Relaxed structures from a DFT study of interstitial H in amorphous In-Zn oxide (In:Zn = 1:3)

They can include metastable forms and reference structures, such as a clean host or a free molecule. Learned potentials proposed many of the starting structures, and made any amorphous part.

A periodic cell (HIn18O81Zn54, charge +1), relaxed in r2SCAN:
154
Lattice="12.3602 0 0 0 12.3602 0 0 0 12.3602" pbc="T T T"
O 11.137 10.017 0.052
O 5.021 6.972 0.369
Zn 3.573 1.518 0.537
O 1.093 8.004 0.455
Zn 0.684 9.969 0.507
O 2.863 4.905 0.744
In 1.187 3.603 0.905
O 6.82 4.315 0.885
O 6.579 0.828 0.986
O 1.59 1.449 1.049
O 11.483 3.266 0.965
Zn 8.816 3.982 1.034
Zn 11.572 7.076 1.011
O 3.901 11.882 0.988
Zn 2.04 6.54 1.37
Zn 4.11 8.573 1.355
O 10.281 12.235 1.418
Zn 8.407 0.336 1.508
O 9.716 5.617 1.477
O 8.822 8.661 1.466
Zn 6.329 2.627 1.775
Zn 5.979 5.9 1.756
Zn 10.857 1.675 1.898
Zn 10.384 9.994 1.864
O 4.431 2.296 1.983
O 8.89 2.279 1.988
O 0.315 5.628 1.972
Zn 2.203 12.048 1.953
O 1.103 10.543 2.332
Zn 3.687 3.992 2.377
Zn 11.048 4.575 2.432
In 5.449 12.009 2.402
O 11.465 8.303 2.519
Zn 8.986 6.921 2.588
In 7.207 9.25 2.6
O 5.167 9.747 2.61
O 2.89 7.712 2.683
O 7.501 11.357 2.696
O 7.015 7.122 2.897
Zn 1.085 8.634 2.871
O 1.866 3.65 2.967
O 4.832 5.197 3.306
O 11.883 1.692 3.595
Zn 1.454 1.966 3.723
O 2.327 0.265 3.804
O 6.591 2.299 3.828
Zn 1.185 5.279 3.792
O 10.152 10.577 3.777
O 10.105 3.965 4.042
In 8.577 2.661 4.053
Zn 11.108 12.312 4.105
Zn 3.902 6.689 4.186
Zn 1.428 10.903 4.44
Zn 8.443 11.473 4.406
O 9.449 7.068 4.511
In 10.839 8.692 4.517
O 5.165 12.071 4.51
Zn 5.608 3.905 4.59
O 9.414 0.852 4.685
O 0.522 9.028 4.779
O 7.282 9.297 4.819
In 5.093 9.862 4.907
Zn 3.592 0.895 5.092
Zn 11.659 2.982 5.117
O 12.182 4.872 5.106
O 7.133 4.997 5.147
O 2.223 6.23 5.128
In 7.169 7.116 5.075
Zn 10.346 5.512 5.209
O 2.981 9.851 5.194
O 5.095 7.677 5.407
O 0.019 11.869 5.546
Zn 2.01 8.099 5.599
In 6.333 1.111 5.749
O 4.595 2.567 5.678
O 1.661 2.578 5.752
O 7.599 11.745 6.18
O 7.883 2.474 6.517
O 10.123 9.221 6.459
Zn 8.274 9.832 6.535
Zn 9.445 1.208 6.628
Zn 0.69 5.641 6.6
Zn 11.517 10.553 6.726
O 2.884 0.13 6.775
In 0.885 0.969 6.798
O 11.297 2.163 6.918
In 3.142 3.6 6.931
In 7.933 4.744 7.007
O 9.971 5.066 7.111
O 12.073 7.195 7.104
O 5.065 9.974 7.102
O 7.941 7.033 7.152
In 2.974 10.394 7.269
O 4.246 5.345 7.406
Zn 10.141 7.324 7.354
Zn 4.831 7.947 7.379
O 10.159 11.912 7.525
O 2.73 8.099 7.561
O 0.84 10.277 7.667
O 5.871 0.751 7.881
Zn 6.372 11.217 7.878
O 1.58 4.759 8.034
H 9.48 11.361 7.956
Zn 0.749 8.332 8.147
Zn 10.675 3.596 8.196
Zn 3.969 0.582 8.385
Zn 2.854 6.293 8.42
Zn 7.198 2.18 8.495
O 7.775 9.976 8.498
O 3.414 2.457 8.698
O 7.032 4.213 8.754
O 0.713 0.801 8.936
O 9.372 2.024 8.922
Zn 5.439 5.383 8.875
In 7.692 7.843 9.148
In 10.961 0.664 9.185
O 5.561 7.391 9.163
O 9.866 7.788 9.235
O 3.093 11.276 9.245
In 0.976 11.025 9.647
O 11.286 4.572 9.828
Zn 0.953 4.846 9.905
O 11.189 11.035 9.938
Zn 1.978 2.02 9.985
O 0.729 8.852 10.021
Zn 4.7 2.67 10.214
Zn 10.06 5.992 10.303
O 2.425 6.253 10.355
Zn 7.534 10.616 10.442
O 6.653 2.182 10.481
O 5.062 4.538 10.638
In 11.041 8.955 10.574
O 5.726 11.388 10.561
O 8.119 6.207 10.741
Zn 8.733 1.704 10.814
O 3.575 1.245 11.024
In 7.173 4.347 11.035
O 1.045 3.296 11.108
Zn 2.122 8.036 11.14
Zn 5.423 8.168 11.136
O 7.316 8.796 11.1
O 11.231 1.225 11.228
O 8.523 12.167 11.185
In 3.756 11.231 11.283
Zn 11.125 3.275 11.357
Zn 6.405 0.516 11.485
O 9.08 3.443 11.516
Zn 3.883 5.658 11.651
O 10.578 7.258 11.744
O 3.747 9.117 11.731
O 1.482 11.389 11.678
Zn 10.363 11.741 11.846
Zn 0.528 0.726 12.034
Zn 8.615 7.655 12.134

A periodic cell (HIn18O81Zn54, charge +1), relaxed in HSE06:
154
Lattice="12.3602 0 0 0 12.3602 0 0 0 12.3602" pbc="T T T"
O 11.126 10.027 0.04
O 5.018 6.968 0.368
O 1.09 8.012 0.449
Zn 3.571 1.502 0.544
Zn 0.673 9.976 0.505
O 2.836 4.905 0.733
In 1.185 3.591 0.9
O 6.823 4.315 0.874
O 6.569 0.815 1.003
O 1.589 1.449 1.044
O 11.492 3.267 0.96
Zn 8.811 3.985 1.019
Zn 11.572 7.092 1.013
O 3.904 11.873 0.998
Zn 2.018 6.539 1.369
Zn 4.106 8.563 1.355
O 10.273 12.235 1.414
Zn 8.401 0.332 1.515
O 9.704 5.618 1.484
O 8.804 8.66 1.476
Zn 6.326 2.624 1.776
Zn 5.982 5.897 1.762
Zn 10.855 1.675 1.892
Zn 10.37 9.998 1.86
O 4.432 2.33 1.956
O 8.89 2.278 1.98
O 0.304 5.644 1.983
Zn 2.207 12.055 1.965
O 1.107 10.549 2.327
Zn 3.67 4.006 2.368
Zn 11.044 4.58 2.421
In 5.457 11.974 2.397
O 11.455 8.323 2.517
Zn 8.991 6.925 2.604
In 7.207 9.236 2.622
O 5.178 9.736 2.617
O 2.88 7.707 2.675
O 7.5 11.338 2.694
O 7.019 7.117 2.915
Zn 1.081 8.646 2.869
O 1.85 3.651 2.954
O 4.828 5.19 3.308
O 11.874 1.695 3.595
Zn 1.445 1.975 3.736
O 2.326 0.278 3.81
O 6.612 2.313 3.841
Zn 1.173 5.272 3.798
O 10.151 10.584 3.785
In 8.593 2.641 4.031
O 10.086 3.967 4.036
Zn 11.105 12.318 4.129
Zn 3.899 6.685 4.185
Zn 1.433 10.909 4.443
Zn 8.442 11.475 4.403
O 9.467 7.081 4.522
In 10.839 8.707 4.509
O 5.175 12.069 4.497
Zn 5.62 3.91 4.6
O 9.409 0.857 4.703
O 0.514 9.032 4.775
O 7.272 9.288 4.825
In 5.086 9.86 4.907
Zn 3.597 0.885 5.102
Zn 11.63 2.983 5.112
O 12.172 4.861 5.106
O 2.213 6.243 5.12
In 7.163 7.121 5.086
O 7.116 5.022 5.185
Zn 10.337 5.505 5.214
O 2.982 9.854 5.199
O 5.094 7.684 5.405
Zn 2.002 8.106 5.601
O 0.03 11.88 5.555
In 6.34 1.115 5.742
O 4.61 2.558 5.685
O 1.698 2.566 5.764
O 7.588 11.737 6.167
O 10.136 9.23 6.449
O 7.87 2.469 6.538
Zn 8.282 9.819 6.537
Zn 9.453 1.23 6.649
Zn 0.69 5.636 6.593
Zn 11.527 10.563 6.732
O 2.876 0.119 6.78
In 0.89 0.978 6.796
O 11.314 2.168 6.909
In 3.158 3.582 6.943
In 7.936 4.753 7.017
O 9.959 5.056 7.112
O 12.079 7.186 7.122
O 5.048 9.98 7.089
O 7.946 7.047 7.158
In 2.969 10.396 7.267
O 4.244 5.319 7.419
Zn 10.151 7.352 7.364
Zn 4.825 7.964 7.379
O 10.163 11.917 7.53
O 2.732 8.094 7.563
O 0.85 10.272 7.671
Zn 6.379 11.212 7.832
O 5.865 0.74 7.866
O 1.584 4.747 8.027
H 9.486 11.368 7.952
Zn 10.678 3.597 8.2
Zn 0.761 8.331 8.152
Zn 3.967 0.571 8.382
Zn 2.852 6.278 8.413
Zn 7.164 2.19 8.477
O 7.762 9.971 8.492
O 3.427 2.448 8.699
O 7.035 4.219 8.751
O 0.716 0.793 8.925
O 9.416 2.014 8.914
Zn 5.448 5.392 8.879
In 7.697 7.844 9.15
In 10.979 0.648 9.19
O 5.572 7.393 9.154
O 9.866 7.809 9.245
O 3.094 11.263 9.248
In 0.984 11.019 9.642
O 11.289 4.576 9.836
Zn 0.955 4.839 9.901
O 11.206 11.028 9.926
Zn 1.99 2.017 9.978
O 0.724 8.856 10.023
Zn 4.705 2.671 10.222
Zn 10.065 6.004 10.308
O 2.43 6.253 10.352
Zn 7.513 10.614 10.432
O 6.663 2.179 10.469
O 5.077 4.536 10.642
In 11.05 8.96 10.576
O 5.716 11.382 10.606
O 8.119 6.202 10.728
Zn 8.732 1.71 10.776
O 3.584 1.244 11.025
In 7.18 4.348 11.03
O 1.053 3.285 11.107
Zn 2.12 8.035 11.136
Zn 5.426 8.167 11.137
O 7.32 8.789 11.09
O 11.239 1.212 11.224
O 8.513 12.171 11.174
In 3.753 11.226 11.288
Zn 11.124 3.265 11.353
Zn 6.418 0.519 11.493
O 9.075 3.443 11.505
Zn 3.882 5.644 11.653
O 10.575 7.275 11.744
O 3.75 9.119 11.731
O 1.487 11.385 11.665
Zn 10.346 11.748 11.843
Zn 0.538 0.717 12.028
Zn 8.62 7.663 12.13

A periodic cell (HIn18O81Zn54, charge +1), relaxed in r2SCAN:
154
Lattice="12.3602 0 0 0 12.3602 0 0 0 12.3602" pbc="T T T"
O 11.133 9.978 0.085
O 4.984 6.962 0.358
Zn 3.564 1.528 0.507
O 1.068 8.002 0.468
Zn 0.676 9.979 0.514
O 2.845 4.872 0.756
In 1.167 3.584 0.909
O 6.828 4.323 0.883
O 6.587 0.857 0.999
O 1.574 1.435 1.023
O 11.468 3.262 0.957
Zn 8.827 3.985 1.047
Zn 11.537 7.046 1.029
O 3.908 11.901 0.955
Zn 2.018 6.518 1.349
Zn 4.063 8.588 1.318
O 8.809 8.644 1.425
O 10.312 12.212 1.449
Zn 8.418 0.305 1.534
O 9.721 5.624 1.5
Zn 5.986 5.906 1.744
Zn 6.328 2.646 1.782
Zn 10.866 1.66 1.878
Zn 10.362 9.95 1.888
Zn 2.209 12.054 1.917
O 4.43 2.267 1.97
O 8.904 2.264 1.967
O 0.315 5.608 1.978
O 1.145 10.529 2.33
Zn 3.67 3.947 2.391
Zn 11.046 4.562 2.448
In 5.44 12.048 2.398
In 7.142 9.245 2.479
O 5.104 9.771 2.543
Zn 8.978 6.939 2.598
O 11.447 8.265 2.551
O 2.871 7.704 2.654
O 7.478 11.35 2.674
Zn 1.057 8.614 2.846
O 7.012 7.124 2.882
O 1.849 3.611 2.972
O 4.822 5.185 3.257
O 11.853 1.684 3.596
Zn 1.427 1.918 3.723
O 2.4 0.268 3.766
O 6.596 2.354 3.828
Zn 1.218 5.261 3.791
O 10.127 10.522 3.789
In 8.614 2.573 4.035
O 10.071 3.966 4.044
Zn 3.914 6.701 4.078
Zn 11.057 12.274 4.078
Zn 1.501 10.902 4.403
O 9.452 7.092 4.532
Zn 8.338 11.23 4.495
O 5.199 12.092 4.536
O 9.336 0.725 4.63
Zn 5.635 3.959 4.581
In 10.86 8.698 4.57
O 7.212 9.383 4.643
O 0.567 9.028 4.768
In 5.125 9.872 4.842
Zn 3.6 0.924 5.106
Zn 11.647 3.001 5.09
O 12.176 4.892 5.068
O 2.287 6.197 5.125
In 7.252 7.258 5.095
O 7.034 5.138 5.205
Zn 10.326 5.508 5.215
O 3.051 9.841 5.23
O 5.101 7.696 5.342
O 0.1 11.891 5.445
Zn 2.013 8.065 5.578
In 6.362 1.163 5.747
O 1.672 2.562 5.741
O 4.596 2.619 5.675
O 7.608 11.79 6.288
O 7.948 2.499 6.464
O 10.212 9.263 6.521
Zn 9.491 1.15 6.559
Zn 0.634 5.608 6.606
Zn 11.605 10.643 6.68
O 2.877 0.113 6.768
In 0.847 0.977 6.795
O 11.303 2.211 6.87
In 3.119 3.613 6.91
In 7.935 4.765 6.984
O 9.973 5.059 7.111
O 12.039 7.178 7.074
O 7.968 7.039 7.174
Zn 4.635 7.319 7.15
O 5.126 10.118 7.204
Zn 8.903 10.504 7.243
In 2.954 10.37 7.28
Zn 10.098 7.362 7.351
O 10.267 11.939 7.431
O 4.199 5.391 7.491
O 2.723 8.055 7.541
O 0.863 10.257 7.668
H 5.401 9.389 7.786
O 5.852 0.872 7.891
O 1.549 4.746 8.035
Zn 6.488 11.415 7.979
Zn 0.691 8.329 8.114
Zn 10.638 3.557 8.185
Zn 3.94 0.603 8.365
Zn 7.277 2.207 8.499
Zn 2.721 6.289 8.534
O 3.384 2.483 8.68
O 7.032 4.219 8.738
O 7.69 10.032 8.678
O 0.669 0.777 8.928
Zn 5.469 5.385 8.938
O 9.337 2.013 8.951
O 5.523 7.416 9.062
In 7.66 7.857 9.141
In 10.868 0.552 9.151
O 9.835 7.806 9.246
O 3.088 11.27 9.232
In 0.958 11.017 9.646
O 11.253 4.551 9.813
Zn 0.89 4.803 9.918
Zn 1.945 1.998 9.956
O 0.718 8.824 9.995
O 11.181 10.98 9.977
Zn 4.705 2.652 10.177
Zn 10.033 5.979 10.272
O 2.357 6.213 10.429
O 6.653 2.194 10.489
In 11.039 8.922 10.601
Zn 7.508 10.599 10.602
O 5.717 11.425 10.566
O 5.05 4.523 10.651
O 8.093 6.189 10.721
Zn 8.753 1.678 10.864
O 3.552 1.251 10.992
In 7.175 4.318 11.047
O 1.009 3.253 11.107
Zn 5.376 8.141 11.12
O 7.254 8.747 11.138
O 11.19 1.192 11.192
Zn 2.084 8.035 11.152
Zn 11.109 3.244 11.341
In 3.745 11.24 11.27
O 8.515 12.154 11.288
Zn 6.385 0.548 11.512
O 9.08 3.438 11.53
Zn 3.869 5.622 11.678
O 10.573 7.212 11.738
O 3.715 9.114 11.698
O 1.47 11.387 11.67
Zn 10.377 11.71 11.882
Zn 0.502 0.737 11.998
Zn 8.597 7.601 12.126

A periodic cell (HIn18O81Zn54, charge +1), relaxed in HSE06:
154
Lattice="12.3602 0 0 0 12.3602 0 0 0 12.3602" pbc="T T T"
O 11.118 9.993 0.071
O 4.983 6.959 0.356
Zn 3.559 1.513 0.513
O 1.059 8.013 0.465
Zn 0.659 9.989 0.513
O 2.813 4.876 0.743
In 1.165 3.572 0.908
O 6.832 4.322 0.87
O 6.577 0.844 1.023
O 1.57 1.436 1.019
O 11.476 3.263 0.953
Zn 8.821 3.99 1.032
Zn 11.53 7.059 1.03
O 3.907 11.894 0.971
Zn 1.99 6.519 1.349
Zn 4.057 8.577 1.315
O 8.789 8.643 1.43
O 10.303 12.22 1.441
Zn 8.412 0.306 1.545
O 9.715 5.626 1.505
Zn 5.989 5.902 1.748
Zn 6.325 2.643 1.784
Zn 10.859 1.666 1.884
O 4.429 2.31 1.939
Zn 10.344 9.956 1.88
Zn 2.208 12.065 1.933
O 8.902 2.272 1.967
O 0.302 5.624 1.992
O 1.144 10.537 2.327
Zn 3.653 3.967 2.376
Zn 11.042 4.565 2.439
In 5.45 12.008 2.392
O 11.432 8.285 2.548
In 7.141 9.226 2.499
O 5.114 9.755 2.545
Zn 8.987 6.944 2.61
O 2.859 7.701 2.646
O 7.477 11.325 2.667
Zn 1.049 8.627 2.842
O 7.021 7.116 2.896
O 1.836 3.616 2.961
O 4.818 5.181 3.258
O 11.852 1.69 3.599
Zn 1.425 1.932 3.74
O 2.398 0.281 3.776
O 6.612 2.366 3.84
Zn 1.201 5.255 3.801
O 10.128 10.532 3.792
In 8.621 2.57 4.024
O 10.059 3.969 4.041
Zn 3.905 6.696 4.072
Zn 11.06 12.283 4.099
Zn 1.504 10.908 4.406
O 9.466 7.103 4.544
Zn 8.34 11.234 4.481
O 5.211 12.084 4.524
O 9.341 0.744 4.635
Zn 5.644 3.965 4.587
In 10.857 8.715 4.558
O 7.194 9.372 4.648
O 0.557 9.033 4.764
In 5.116 9.859 4.835
Zn 3.609 0.909 5.119
Zn 11.617 2.997 5.091
O 12.169 4.877 5.079
O 2.274 6.213 5.117
In 7.252 7.259 5.103
O 7.022 5.156 5.237
Zn 10.322 5.503 5.221
O 3.056 9.846 5.241
O 5.099 7.695 5.334
O 0.111 11.902 5.457
Zn 2.003 8.074 5.581
In 6.369 1.17 5.739
O 4.611 2.612 5.684
O 1.71 2.55 5.759
O 7.621 11.793 6.264
O 7.936 2.495 6.475
O 10.229 9.272 6.508
Zn 9.491 1.155 6.57
Zn 0.641 5.606 6.604
Zn 11.62 10.648 6.686
O 2.879 0.101 6.778
In 0.858 0.984 6.796
O 11.319 2.206 6.872
In 3.141 3.596 6.926
In 7.932 4.773 6.994
O 9.957 5.042 7.108
O 12.043 7.165 7.102
Zn 4.622 7.309 7.137
O 7.974 7.046 7.177
O 5.111 10.091 7.212
In 2.954 10.37 7.286
Zn 8.927 10.509 7.255
Zn 10.104 7.389 7.358
O 10.277 11.943 7.435
O 4.203 5.38 7.496
O 2.72 8.047 7.542
O 0.876 10.253 7.674
H 5.378 9.379 7.812
O 5.859 0.848 7.875
Zn 6.495 11.389 7.903
O 1.561 4.733 8.031
Zn 0.702 8.329 8.121
Zn 10.634 3.555 8.187
Zn 3.952 0.589 8.368
Zn 7.268 2.207 8.485
Zn 2.728 6.271 8.534
O 3.406 2.472 8.681
O 7.032 4.219 8.733
O 7.69 10.033 8.666
O 0.678 0.77 8.919
O 9.359 1.996 8.938
Zn 5.48 5.397 8.942
O 5.534 7.422 9.05
In 10.889 0.546 9.146
In 7.662 7.861 9.135
O 3.089 11.255 9.241
O 9.831 7.829 9.254
In 0.964 11.014 9.644
O 11.254 4.554 9.818
Zn 1.963 1.998 9.949
Zn 0.891 4.794 9.915
O 0.71 8.832 10
O 11.196 10.98 9.963
Zn 4.714 2.654 10.188
Zn 10.035 5.992 10.274
O 2.36 6.216 10.427
O 6.663 2.191 10.484
In 11.044 8.932 10.6
Zn 7.483 10.602 10.582
O 5.701 11.415 10.63
O 5.064 4.524 10.651
O 8.091 6.182 10.706
Zn 8.754 1.682 10.833
O 3.562 1.249 10.993
In 7.181 4.317 11.041
O 1.016 3.242 11.105
Zn 5.38 8.144 11.12
O 7.258 8.742 11.117
O 11.194 1.185 11.18
Zn 2.079 8.036 11.15
Zn 11.109 3.238 11.339
In 3.737 11.235 11.282
O 8.5 12.159 11.278
Zn 6.399 0.552 11.524
O 9.076 3.437 11.52
Zn 3.868 5.609 11.68
O 10.567 7.233 11.735
O 3.714 9.114 11.699
O 1.471 11.387 11.66
Zn 10.356 11.723 11.874
Zn 0.508 0.734 11.991
Zn 8.598 7.611 12.113

A periodic cell (HIn18O81Zn54, charge -1), relaxed in r2SCAN:
154
Lattice="12.3602 0 0 0 12.3602 0 0 0 12.3602" pbc="T T T"
O 11.28 10.026 0.15
O 4.887 6.931 0.396
Zn 3.59 1.527 0.506
O 1.106 7.967 0.454
Zn 0.795 9.954 0.512
O 2.847 4.867 0.732
O 11.484 3.285 0.944
In 1.183 3.581 0.89
O 6.796 4.324 0.866
O 6.544 0.875 1.008
O 1.58 1.437 1.01
Zn 8.793 4.007 1.035
Zn 11.57 7.088 1
O 3.919 11.907 0.961
Zn 4.028 8.577 1.336
Zn 8.423 0.291 1.415
Zn 2.054 6.516 1.358
O 9.704 5.614 1.516
O 8.841 8.636 1.453
O 10.355 12.229 1.478
Zn 5.94 5.897 1.746
Zn 10.873 1.683 1.845
Zn 6.299 2.65 1.782
O 8.904 2.263 1.915
Zn 10.41 9.937 1.882
Zn 2.226 12.068 1.921
O 4.396 2.318 1.972
O 0.314 5.622 1.956
O 1.23 10.498 2.345
Zn 3.652 3.993 2.401
Zn 11.048 4.577 2.432
In 5.474 11.999 2.378
In 7.136 9.219 2.455
O 5.106 9.755 2.523
Zn 8.973 6.939 2.601
O 11.477 8.241 2.575
O 7.515 11.327 2.615
O 2.866 7.681 2.701
O 6.998 7.097 2.865
Zn 1.07 8.597 2.9
O 1.829 3.64 2.966
O 4.808 5.186 3.312
O 11.849 1.698 3.584
Zn 1.425 1.949 3.725
O 2.383 0.298 3.764
O 6.601 2.33 3.824
Zn 1.18 5.299 3.768
O 10.142 10.512 3.78
In 8.614 2.546 3.981
O 10.067 3.945 4.026
Zn 11.047 12.279 4.031
Zn 3.914 6.689 4.196
Zn 1.487 10.914 4.394
O 9.436 7.089 4.541
Zn 8.343 11.187 4.464
O 5.211 12.082 4.5
O 9.331 0.718 4.634
Zn 5.646 3.926 4.599
In 10.847 8.688 4.585
O 7.219 9.349 4.599
O 0.536 9.045 4.8
In 5.131 9.871 4.888
Zn 3.631 0.912 5.071
Zn 11.644 3.008 5.083
O 12.152 4.9 5.058
O 2.217 6.225 5.125
In 7.206 7.228 5.094
O 7.097 5.085 5.156
Zn 10.295 5.491 5.2
O 3.013 9.853 5.167
O 5.097 7.688 5.405
O 0.08 11.912 5.433
Zn 2.019 8.102 5.599
O 1.669 2.586 5.729
O 4.626 2.566 5.682
In 6.389 1.092 5.767
O 7.581 11.689 6.245
O 7.935 2.443 6.508
O 10.201 9.285 6.531
Zn 9.518 1.158 6.552
Zn 0.655 5.644 6.572
O 2.884 0.141 6.745
Zn 11.601 10.66 6.681
In 0.865 0.986 6.778
O 11.31 2.218 6.869
In 3.141 3.599 6.9
In 7.91 4.754 6.988
O 9.951 5.042 7.093
O 12.029 7.195 7.056
O 5.043 9.958 7.095
O 7.915 7.013 7.175
In 2.978 10.403 7.244
Zn 10.081 7.358 7.337
Zn 8.889 10.521 7.285
O 4.225 5.34 7.375
Zn 4.818 7.941 7.36
O 10.26 11.955 7.458
O 2.69 8.1 7.551
O 0.877 10.296 7.662
O 5.884 0.732 7.901
Zn 6.346 11.159 7.901
O 1.563 4.759 7.992
Zn 0.664 8.351 8.124
Zn 10.644 3.58 8.187
Zn 3.972 0.597 8.345
Zn 2.832 6.297 8.381
Zn 7.278 2.144 8.504
O 3.414 2.467 8.672
O 7.003 4.18 8.72
O 7.69 9.986 8.7
Zn 5.425 5.362 8.841
O 0.716 0.816 8.91
O 9.371 2.046 8.976
In 10.924 0.614 9.149
O 5.5 7.356 9.127
O 9.833 7.749 9.212
In 7.644 7.837 9.176
O 3.13 11.284 9.231
In 1.001 11.02 9.652
O 11.293 4.573 9.797
Zn 0.94 4.838 9.864
Zn 1.977 2.009 9.962
O 0.618 8.848 10
O 11.274 11.105 10.019
Zn 4.727 2.652 10.171
Zn 10.066 6.005 10.27
O 2.397 6.242 10.32
O 6.666 2.19 10.478
O 5.045 4.531 10.613
In 10.888 9.033 10.617
O 8.116 6.176 10.69
Zn 7.634 10.502 10.678
O 5.814 11.327 10.682
Zn 8.819 1.742 10.9
O 3.588 1.252 10.994
In 7.165 4.339 11.008
H 9.194 9.826 11.033
O 1.062 3.303 11.084
Zn 2.022 8.018 11.086
Zn 5.276 8.1 11.127
O 11.225 1.256 11.205
O 7.107 8.634 11.193
Zn 11.144 3.293 11.33
In 3.804 11.229 11.27
Zn 6.453 0.533 11.496
O 9.098 3.518 11.514
O 8.523 12.296 11.47
Zn 3.835 5.616 11.621
O 10.568 7.238 11.745
O 3.65 9.107 11.7
O 1.542 11.399 11.671
Zn 10.4 11.697 11.896
Zn 0.51 0.7 11.997
Zn 8.596 7.661 12.098

A periodic cell (HIn18O81Zn54, charge -1), relaxed in HSE06:
154
Lattice="12.3602 0 0 0 12.3602 0 0 0 12.3602" pbc="T T T"
O 11.278 10.035 0.143
O 4.888 6.927 0.389
Zn 3.585 1.51 0.512
O 1.106 7.975 0.452
Zn 0.788 9.961 0.512
O 2.819 4.868 0.722
O 11.494 3.282 0.941
In 1.181 3.567 0.886
O 6.799 4.323 0.856
O 6.534 0.864 1.024
O 1.578 1.435 1.005
Zn 8.788 4.011 1.021
Zn 11.572 7.102 1.003
O 3.92 11.897 0.971
Zn 4.025 8.567 1.333
Zn 8.417 0.287 1.41
Zn 2.032 6.513 1.36
O 9.697 5.612 1.527
O 8.823 8.64 1.462
O 10.346 12.231 1.462
Zn 10.866 1.681 1.847
Zn 6.298 2.646 1.784
Zn 5.944 5.896 1.75
O 4.399 2.35 1.944
O 8.901 2.266 1.912
Zn 10.399 9.947 1.876
Zn 2.23 12.075 1.934
O 0.304 5.636 1.97
O 1.231 10.506 2.344
Zn 3.639 4.005 2.388
Zn 11.046 4.577 2.423
In 5.482 11.969 2.372
In 7.136 9.208 2.478
O 5.117 9.745 2.524
Zn 8.978 6.944 2.61
O 11.465 8.26 2.574
O 7.512 11.311 2.611
O 2.858 7.677 2.694
O 7.003 7.095 2.878
Zn 1.065 8.609 2.898
O 1.819 3.64 2.954
O 4.804 5.18 3.312
O 11.845 1.701 3.586
Zn 1.419 1.96 3.741
O 2.383 0.311 3.77
O 6.619 2.345 3.835
Zn 1.168 5.288 3.778
O 10.142 10.523 3.785
In 8.623 2.536 3.965
O 10.052 3.943 4.024
Zn 11.049 12.287 4.06
Zn 3.909 6.683 4.194
Zn 1.491 10.92 4.396
Zn 8.34 11.194 4.455
O 5.223 12.078 4.489
O 9.334 0.734 4.646
Zn 5.655 3.932 4.606
O 9.448 7.101 4.551
In 10.843 8.705 4.574
O 7.202 9.344 4.607
O 0.525 9.047 4.798
In 5.12 9.865 4.884
Zn 3.638 0.899 5.081
Zn 11.612 3.003 5.085
O 12.142 4.886 5.062
O 2.207 6.238 5.117
In 7.204 7.233 5.103
O 7.085 5.107 5.188
Zn 10.287 5.486 5.202
O 3.012 9.855 5.175
O 5.098 7.692 5.401
O 0.093 11.921 5.446
Zn 2.005 8.108 5.605
O 1.699 2.575 5.745
O 4.637 2.558 5.686
In 6.392 1.1 5.763
O 7.593 11.7 6.234
O 7.921 2.438 6.522
O 10.214 9.292 6.519
Zn 9.512 1.162 6.57
Zn 0.654 5.637 6.569
Zn 11.615 10.663 6.688
O 2.879 0.131 6.751
In 0.872 0.993 6.779
O 11.321 2.214 6.871
In 3.156 3.58 6.914
In 7.91 4.769 6.998
O 9.938 5.029 7.09
O 12.037 7.187 7.076
O 5.029 9.964 7.08
O 7.92 7.023 7.177
In 2.974 10.405 7.245
Zn 10.092 7.385 7.343
Zn 8.907 10.527 7.292
O 4.223 5.314 7.387
Zn 4.811 7.954 7.357
O 10.272 11.957 7.464
O 2.693 8.093 7.553
O 0.888 10.289 7.669
Zn 6.359 11.151 7.849
O 5.883 0.72 7.884
O 1.566 4.747 7.989
Zn 0.677 8.348 8.135
Zn 10.639 3.578 8.189
Zn 3.976 0.583 8.345
Zn 2.831 6.28 8.377
Zn 7.265 2.15 8.491
O 3.427 2.455 8.673
O 7.009 4.186 8.717
O 7.689 9.988 8.689
Zn 5.435 5.37 8.844
O 0.721 0.808 8.901
O 9.393 2.026 8.965
In 10.943 0.606 9.148
O 5.512 7.359 9.114
In 7.652 7.841 9.173
O 9.833 7.763 9.219
O 3.127 11.27 9.235
In 1.006 11.013 9.65
O 11.291 4.573 9.805
Zn 0.939 4.829 9.861
Zn 1.99 2.005 9.956
O 0.615 8.854 10.008
O 11.286 11.102 10.009
Zn 4.733 2.654 10.178
Zn 10.066 6.015 10.276
O 2.399 6.241 10.319
O 6.675 2.19 10.47
O 5.059 4.53 10.614
In 10.894 9.038 10.621
O 8.113 6.173 10.677
Zn 7.613 10.508 10.661
O 5.795 11.328 10.721
Zn 8.813 1.742 10.871
O 3.599 1.25 10.995
In 7.172 4.342 11.002
H 9.205 9.822 11.042
O 1.069 3.292 11.083
Zn 2.022 8.016 11.085
Zn 5.281 8.1 11.124
O 11.228 1.246 11.196
O 7.112 8.634 11.169
Zn 11.142 3.281 11.327
In 3.796 11.224 11.275
Zn 6.453 0.539 11.505
O 9.092 3.514 11.506
O 8.507 12.299 11.464
Zn 3.834 5.601 11.622
O 10.566 7.252 11.747
O 3.654 9.108 11.698
O 1.545 11.397 11.66
Zn 10.379 11.692 11.881
Zn 0.511 0.69 11.995
Zn 8.604 7.69 12.085
